Relaxed structures: P-6m2 ZrTe(10-11) on Pn-3m Cu2O(110)

4 cells of ZrTe(10-11) on 3 of Cu2O(110), with [1-210] along [1-11]; the film is strained by +2.3% and −3.0% in the plane and +0.7% along its normal. The learned potential PET-MAD placed the film on the substrate, for up to three pairs of terminations. DFT then relaxed up to 6 Å on each side of the interface, with the rest of the substrate held and the rest of the film rigid, and the same atoms of each slab alone.

The interface (96 Cu, 48 O, 20 Te and 20 Zr atoms), relaxed in r2SCAN+rVV10:
184
Lattice="4.2398 5.996 0 -8.4796 5.996 0 0 0 48" pbc="T T F"
Cu -2.422 3.002 6.73
Cu 1.818 3.002 6.73
Cu -2.422 8.998 6.73
O -4.191 3.002 7.383
O 0.049 3.002 7.383
O -6.235 6.001 7.412
O -1.995 6.001 7.412
O 2.245 6.001 7.412
O -4.191 8.998 7.383
Cu -0.877 1.411 7.541
Cu -5.115 4.595 7.545
Cu -0.875 4.595 7.545
Cu -5.117 7.407 7.541
Cu -0.877 7.407 7.541
Cu -5.115 10.591 7.545
Cu -7.337 6.001 8.859
Cu -3.097 6.001 8.859
Cu 1.143 6.001 8.859
Cu -3.316 2.997 9.045
Cu 0.923 2.997 9.045
Cu -3.316 8.993 9.045
Cu -1 1.518 10.402
O -2.087 3.004 10.425
Cu -5.236 4.486 10.396
Cu -0.996 4.486 10.396
O -8.429 6.001 10.359
O -4.189 6.001 10.359
O 0.05 6.001 10.359
Cu -5.24 7.514 10.402
Cu -1 7.514 10.402
O -6.327 9 10.425
O -2.087 9 10.425
Cu -5.236 10.482 10.396
Cu -3.18 2.998 11.881
Cu 1.06 2.998 11.881
Cu -7.42 5.996 11.881
Cu -3.18 5.996 11.881
Cu 1.06 5.996 11.881
Cu -3.18 8.994 11.881
Cu -1.06 1.499 13.38
O -4.24 2.998 13.38
O 0 2.998 13.38
Cu -5.3 4.497 13.38
Cu -1.06 4.497 13.38
Cu 3.18 4.497 13.38
O -6.36 5.996 13.38
O -2.12 5.996 13.38
O 2.12 5.996 13.38
Cu -5.3 7.495 13.38
Cu -1.06 7.495 13.38
O -4.24 8.994 13.38
Cu -3.18 2.998 14.879
Cu 1.06 2.998 14.879
Cu -7.42 5.996 14.879
Cu -3.18 5.996 14.879
Cu 1.06 5.996 14.879
Cu -3.18 8.994 14.879
O 0 0 16.378
Cu -1.06 1.499 16.378
O -2.12 2.998 16.378
O 2.12 2.998 16.378
Cu -5.3 4.497 16.378
Cu -1.06 4.497 16.378
Cu 3.18 4.497 16.378
O -4.24 5.996 16.378
O 0 5.996 16.378
Cu -5.3 7.495 16.378
Cu -1.06 7.495 16.378
O -2.12 8.994 16.378
Cu -3.18 2.998 17.877
Cu 1.06 2.998 17.877
Cu -7.42 5.996 17.877
Cu -3.18 5.996 17.877
Cu 1.06 5.996 17.877
Cu -3.18 8.994 17.877
Cu -1.06 1.499 19.376
O -4.24 2.998 19.376
O 0 2.998 19.376
Cu -5.3 4.497 19.376
Cu -1.06 4.497 19.376
Cu 3.18 4.497 19.376
O -6.36 5.996 19.376
O -2.12 5.996 19.376
O 2.12 5.996 19.376
Cu -5.3 7.495 19.376
Cu -1.06 7.495 19.376
O -4.24 8.994 19.376
Cu -3.18 2.998 20.875
Cu 1.06 2.998 20.875
Cu -7.42 5.996 20.875
Cu -3.18 5.996 20.875
Cu 1.06 5.996 20.875
Cu -3.18 8.994 20.875
O 0 0 22.374
Cu -1.06 1.499 22.374
O -2.12 2.998 22.374
O 2.12 2.998 22.374
Cu -5.3 4.497 22.374
Cu -1.06 4.497 22.374
Cu 3.18 4.497 22.374
O -4.24 5.996 22.374
O 0 5.996 22.374
Cu -5.3 7.495 22.374
Cu -1.06 7.495 22.374
O -2.12 8.994 22.374
Cu -3.18 2.998 23.872
Cu 1.06 2.998 23.872
Cu -7.42 5.996 23.872
Cu -3.18 5.996 23.872
Cu 1.06 5.996 23.872
Cu -3.18 8.994 23.872
O -0.248 2.893 25.13
Cu -1.29 1.4 25.305
Cu -5.309 4.487 25.348
Cu -1.203 4.456 25.343
O -6.322 6.014 25.327
Cu -5.397 7.604 25.294
O -4.353 9.113 25.258
Cu 2.913 4.518 25.401
O -2.182 6.025 25.415
O -0.014 8.983 25.385
O 1.803 5.986 25.549
Cu -1.133 7.533 25.585
Cu 1.159 2.881 26.513
Cu -7.734 6.062 26.538
Cu -3.42 9.192 26.84
Cu -3.203 6.341 26.924
Cu -3.383 3.136 26.986
Cu 0.665 5.474 27.038
Cu -0.691 3.634 27.837
O 3.694 5.883 27.85
Cu -5.6 7.933 27.958
Cu -5.623 5.001 28.087
O -4.477 6.434 28.243
Cu -1.568 8.016 28.229
Cu 0.519 1.621 28.475
O -2.421 3.23 28.521
O -2.709 9.735 28.453
Cu 1.634 3.851 28.693
Cu -1.121 5.744 28.658
Zr -4.103 10.949 29.394
Cu -3.191 6.368 29.759
O -0.463 8.533 29.852
O -7.868 6.736 30.245
Zr -3.083 3.651 30.286
Cu 2.183 4.624 30.894
Zr -6.465 8.032 30.879
Zr -0.949 7.047 31.028
Te -5.344 5.321 31.348
Te -0.297 4.007 31.402
Te 1.987 7.056 31.431
Te -3.506 8.523 31.423
Zr -0.806 2.173 33.639
Zr 1.284 5.178 33.585
Zr -4.015 6.631 33.574
Zr -1.886 9.627 33.577
Te -3.198 3.829 33.917
Te -6.399 8.337 33.896
Te -4.242 11.323 33.886
Te -1.11 6.843 33.959
Zr -1.544 4.91 36.08
Zr -6.844 6.409 36.08
Zr 0.576 7.908 36.08
Zr -4.724 9.407 36.08
Te -0.767 2.114 36.482
Te 1.353 5.112 36.482
Te -3.947 6.611 36.482
Te -1.827 9.609 36.482
Zr 0.895 3.188 38.676
Zr -4.405 4.686 38.676
Zr 3.015 6.186 38.676
Zr -2.285 7.684 38.676
Te -1.494 4.876 38.972
Te -6.793 6.375 38.972
Te 0.626 7.874 38.972
Te -4.674 9.373 38.972
Zr -1.74 2.803 40.925
Zr 0.38 5.801 40.925
Zr -4.92 7.3 40.925
Zr -2.8 10.298 40.925
Te 1.049 3.08 41.658
Te -4.251 4.58 41.658
Te 3.169 6.078 41.658
Te -2.131 7.577 41.658

The strained slab of P-6m2 ZrTe(10-11) alone (20 Te and 20 Zr atoms), relaxed in r2SCAN+rVV10:
40
Lattice="4.2398 5.996 0 -8.4796 5.996 0 0 0 24" pbc="T T F"
Te -0.897 4.451 6.707
Te -6.197 5.95 6.707
Te 1.222 7.449 6.707
Te -4.077 8.948 6.707
Zr 1.466 2.78 6.928
Zr -3.834 4.279 6.928
Zr 3.586 5.778 6.928
Zr -1.714 7.277 6.928
Zr -1.075 2.328 8.977
Zr 1.045 5.326 8.977
Zr -4.255 6.825 8.977
Zr -2.135 9.823 8.977
Te -3.446 4.005 9.63
Te -1.326 7.003 9.63
Te -6.626 8.502 9.63
Te -4.506 11.5 9.63
Zr -1.779 5.074 11.68
Zr -7.079 6.573 11.68
Zr 0.341 8.072 11.68
Zr -4.959 9.571 11.68
Te -1.002 2.277 12.082
Te 1.118 5.276 12.082
Te -4.182 6.774 12.082
Te -2.062 9.773 12.082
Zr 0.66 3.351 14.275
Zr -4.64 4.85 14.275
Zr 2.78 6.349 14.275
Zr -2.52 7.848 14.275
Te -1.729 5.04 14.572
Te -7.028 6.539 14.572
Te 0.391 8.038 14.572
Te -4.908 9.537 14.572
Zr -1.975 2.966 16.525
Zr 0.145 5.965 16.525
Zr -5.155 7.463 16.525
Zr -3.035 10.461 16.525
Te 0.814 3.244 17.258
Te -4.486 4.743 17.258
Te 2.934 6.242 17.258
Te -2.366 7.741 17.258
